Relaxed structures: Cmce CoGe2(201) on Fm-3m Ir(100)

1 cell of CoGe2(201) on 6 of Ir(100), with [010] along [011]; the film is strained by +4.9% and −2.9% in the plane and −0.4% along its normal. The learned potential PET-MAD placed the film on the substrate, for up to three pairs of terminations. DFT then relaxed up to 6 Å on each side of the interface, with the rest of the substrate held and the rest of the film rigid, and the same atoms of each slab alone.

The interface (12 Co, 24 Ge and 42 Ir atoms), relaxed in r2SCAN+rVV10:
78
Lattice="-5.4201 0 0 -2.71 -8.1302 0 0 0 38.4" pbc="T T F"
Ir -5.415 -5.426 7.533
Ir -2.705 -5.426 7.533
Ir -5.415 -2.716 7.533
Ir -2.705 -2.716 7.533
Ir -5.415 -0.006 7.533
Ir -2.705 -0.006 7.533
Ir -6.772 -6.779 9.357
Ir -4.062 -6.779 9.357
Ir -6.772 -4.069 9.357
Ir -4.062 -4.069 9.357
Ir -4.062 -1.359 9.357
Ir -1.352 -1.359 9.357
Ir -5.419 -5.421 11.285
Ir -2.709 -5.421 11.285
Ir -5.419 -2.711 11.285
Ir -2.709 -2.711 11.285
Ir -5.419 -0.001 11.285
Ir -2.709 -0.001 11.285
Ir -6.775 -6.775 13.216
Ir -4.065 -6.775 13.216
Ir -4.065 -4.065 13.216
Ir -1.355 -4.065 13.216
Ir -4.065 -1.355 13.216
Ir -1.355 -1.355 13.216
Ir -2.711 -8.129 15.128
Ir -5.419 -5.421 15.118
Ir -2.716 -5.421 15.131
Ir -5.424 -2.694 15.136
Ir -2.713 -2.7 15.138
Ir -2.702 -0.01 15.14
Ir -6.777 -4.076 17.012
Ir -4.092 -4.041 17.043
Ir -6.743 -6.78 17.054
Ir -4.058 -6.778 17.051
Ir -1.359 -1.363 17.081
Ir -4.073 -1.341 17.066
Ir -2.721 -8.09 18.892
Ir -5.409 -5.394 18.899
Ir -2.678 -5.408 18.872
Ir -2.731 -2.752 18.913
Ir -5.474 -2.756 19.032
Ir -2.725 -0.006 19.079
Ge -4.151 -1.475 20.61
Co -3.847 -4.299 20.892
Ge -5.143 -6.555 21.042
Ge -2.497 -6.393 21.078
Co -0.981 -0.42 21.064
Ge -1.76 -2.79 21.182
Ge -5.556 -4.079 22.498
Co -3.679 -2.453 22.762
Co -6.487 -6.402 22.94
Ge -5.059 -0.399 23.009
Ge -2.369 -0.398 22.983
Ge -2.904 -4.754 23.206
Ge -4.593 -6.126 24.48
Co -6.449 -4.554 24.718
Ge -5.116 -2.478 24.813
Ge -2.382 -2.469 24.832
Co -1.04 -0.355 24.94
Ge -7.309 -6.879 25.196
Ge -2.893 -0.098 26.405
Co -3.728 -6.64 26.718
Ge -5.05 -4.542 26.743
Ge -2.39 -4.555 26.761
Co -3.737 -2.482 26.824
Ge -5.607 -0.863 27.089
Ge -1.873 -2.209 28.359
Co -3.75 -0.619 28.569
Ge -5.161 -6.661 28.677
Ge -2.38 -6.663 28.712
Co -6.431 -4.579 28.678
Ge -4.539 -2.924 29.104
Ge -2.658 -4.468 30.404
Co -1.018 -2.703 30.461
Co -3.806 -6.684 30.559
Ge -5.12 -0.599 30.646
Ge -2.372 -0.631 30.63
Ge -5.207 -4.781 30.898

The strained slab of Cmce CoGe2(201) alone (12 Co and 24 Ge atoms), relaxed in r2SCAN+rVV10:
36
Lattice="-5.4201 0 0 -2.71 -8.1302 0 0 0 24" pbc="T T F"
Ge -4.926 -2.193 6.87
Ge -5.128 -6.455 7.135
Ge -2.45 -6.398 7.179
Co -1.007 -0.369 7.202
Co -3.801 -4.339 7.287
Ge -2.126 -2.585 7.405
Ge -5.693 -4.077 8.649
Co -3.821 -2.465 9.097
Ge -5.087 -0.348 9.117
Ge -2.447 -0.349 9.079
Co -6.497 -6.376 9.225
Ge -2.947 -4.8 9.425
Ge -4.638 -6.126 10.708
Co -6.5 -4.516 10.941
Ge -2.432 -2.433 11.034
Ge -5.189 -2.448 11.051
Co -1.087 -0.331 11.078
Ge -7.357 -6.889 11.393
Ge -2.923 -0.09 12.605
Co -3.759 -6.632 12.917
Ge -5.08 -4.535 12.942
Ge -2.421 -4.548 12.96
Co -3.768 -2.475 13.023
Ge -5.637 -0.856 13.289
Ge -1.904 -2.202 14.558
Co -3.781 -0.611 14.768
Ge -5.192 -6.654 14.876
Ge -2.41 -6.656 14.912
Co -6.462 -4.572 14.878
Ge -4.57 -2.917 15.303
Ge -2.689 -4.461 16.604
Co -1.049 -2.695 16.661
Co -3.837 -6.676 16.759
Ge -5.151 -0.592 16.846
Ge -2.403 -0.624 16.829
Ge -5.238 -4.774 17.098
